Relaxed crystal structures

AgBiSCl2 (Cmcm), relaxed in r2SCAN:
{"group": "Cmcm", "cell": {"a": 4.022, "b": 13.847, "c": 8.742}, "sites": [["Ag", "4a", 0, 0, 0], ["Bi", "4c", 0, 0.2911, 0.25], ["S", "4c", 0, 0.9185, 0.25], ["Cl", "8f", 0, 0.3427, 0.5614]]}

Cs2AgSnCl5 (Ima2), relaxed in r2SCAN:
{"group": "Ima2", "cell": {"a": 19.592, "b": 8.571, "c": 7.546}, "sites": [["Cs", "8c", 0.1321, -0.009, 0.5], ["Sn", "4a", 0, 0, 0.0251], ["Ag", "4b", 0.25, 0.9578, 0.9981], ["Cl", "8c", 0.9759, 0.295, 0.2883], ["Cl", "8c", 0.1371, 0.1022, 0.0016], ["Cl", "4b", 0.25, 0.7508, 0.7481]]}

Cs2AgPbCl5 (Ima2), relaxed in r2SCAN:
{"group": "Ima2", "cell": {"a": 20.18, "b": 8.156, "c": 7.872}, "sites": [["Cs", "8c", 0.133, 0.9816, 0.5], ["Pb", "4a", 0, 0, 0.0147], ["Ag", "4b", 0.25, 0.9594, 1.0169], ["Cl", "8c", 0.9772, 0.2562, 0.2593], ["Cl", "8c", 0.1374, 0.0949, 0.0391], ["Cl", "4b", 0.25, 0.7654, 0.756]]}

Cs3Ag2Pb2Cl9 (Cmce), relaxed in r2SCAN:
{"group": "Cmce", "cell": {"a": 36.23, "b": 7.682, "c": 7.62}, "sites": [["Cs", "4a", 0, 0, 0], ["Cs", "8d", 0.1642, 0, 0], ["Ag", "8d", 0.2684, 0, 0], ["Pb", "8d", 0.4192, 0, 0], ["Cl", "4b", 0.5, 0, 0], ["Cl", "8d", 0.3397, 0, 0], ["Cl", "8e", 0.25, 0.2069, 0.25], ["Cl", "16g", 0.0825, 0.1743, 0.173]]}

Cs3Ag2Ge2Cl9 (Cm), relaxed in r2SCAN:
{"group": "Cm", "cell": {"a": 7.523, "b": 7.518, "c": 17.635, "beta": 102.74}, "sites": [["Cs", "2a", 0.5, 0, 0], ["Cs", "2a", 0.661, 0, 0.3142], ["Cs", "2a", 0.3438, 0, 0.6926], ["Ge", "2a", 0.0964, 0, 0.1625], ["Ge", "2a", 0.9336, 0, 0.8474], ["Ag", "2a", 0.2448, 0, 0.4624], ["Ag", "2a", 0.7811, 0, 0.5331], ["Cl", "2a", -0.0045, 0, -0.0071], ["Cl", "2a", 0.1557, 0, 0.3071], ["Cl", "2a", 0.8391, 0, 0.6799], ["Cl", "4b", 0.3095, 0.2305, 0.1602], ["Cl", "4b", 0.1484, 0.2308, 0.845], ["Cl", "4b", 0.5058, 0.251, 0.4871]]}

Cs2AgGeCl5 (Cm), relaxed in r2SCAN:
{"group": "Cm", "cell": {"a": 7.47, "b": 7.488, "c": 20.495, "beta": 89.72}, "sites": [["Cs", "2a", 0.5, 0, 0], ["Cs", "2a", 0.5101, 0, 0.252], ["Cs", "2a", 0.0131, 0, 0.4415], ["Cs", "2a", 0.4982, 0, 0.7408], ["Ge", "2a", 0.0172, 0, 0.1409], ["Ge", "2a", 0.0089, 0, 0.8758], ["Ag", "2a", 0.5118, 0, 0.5423], ["Ag", "2a", 0.0117, 0, 0.6165], ["Cl", "2a", -0.0015, 0, 1.0009], ["Cl", "2a", 1.0166, 0, 0.2653], ["Cl", "2a", 0.5147, 0, 0.4168], ["Cl", "2a", -0.0041, 0, 0.7399], ["Cl", "4b", 0.2344, 0.2301, 0.1342], ["Cl", "4b", 0.2264, 0.2312, 0.8723], ["Cl", "4b", 0.261, 0.2495, 0.5781]]}

Cs2AgGeCl5 (C2/m), relaxed in r2SCAN:
{"group": "C2/m", "cell": {"a": 7.481, "b": 7.514, "c": 20.385, "beta": 89.51}, "sites": [["Cs", "4i", 0.744, 0, 0.1545], ["Cs", "4i", 0.7487, 0, 0.407], ["Ag", "4i", 0.2495, 0, 0.0325], ["Ge", "4i", 0.2554, 0, 0.2922], ["Cl", "4g", 0, 0.2501, 0], ["Cl", "4i", 0.2405, 0, 0.1588], ["Cl", "4i", 0.2559, 0, 0.4223], ["Cl", "8j", 0.4734, 0.2297, 0.2871]]}

Cs2AgGeCl5 (Ima2), relaxed in r2SCAN:
{"group": "Ima2", "cell": {"a": 19.643, "b": 8.253, "c": 7.524}, "sites": [["Cs", "8c", 0.1302, 0.0105, 0], ["Ag", "4b", 0.25, 0.0323, 0.4975], ["Ge", "4a", 0, 0, 0.4929], ["Cl", "4b", 0.25, 0.2446, 0.7511], ["Cl", "8c", 0.0184, 0.2039, 0.7037], ["Cl", "8c", 0.1325, 0.5898, 0.9858]]}
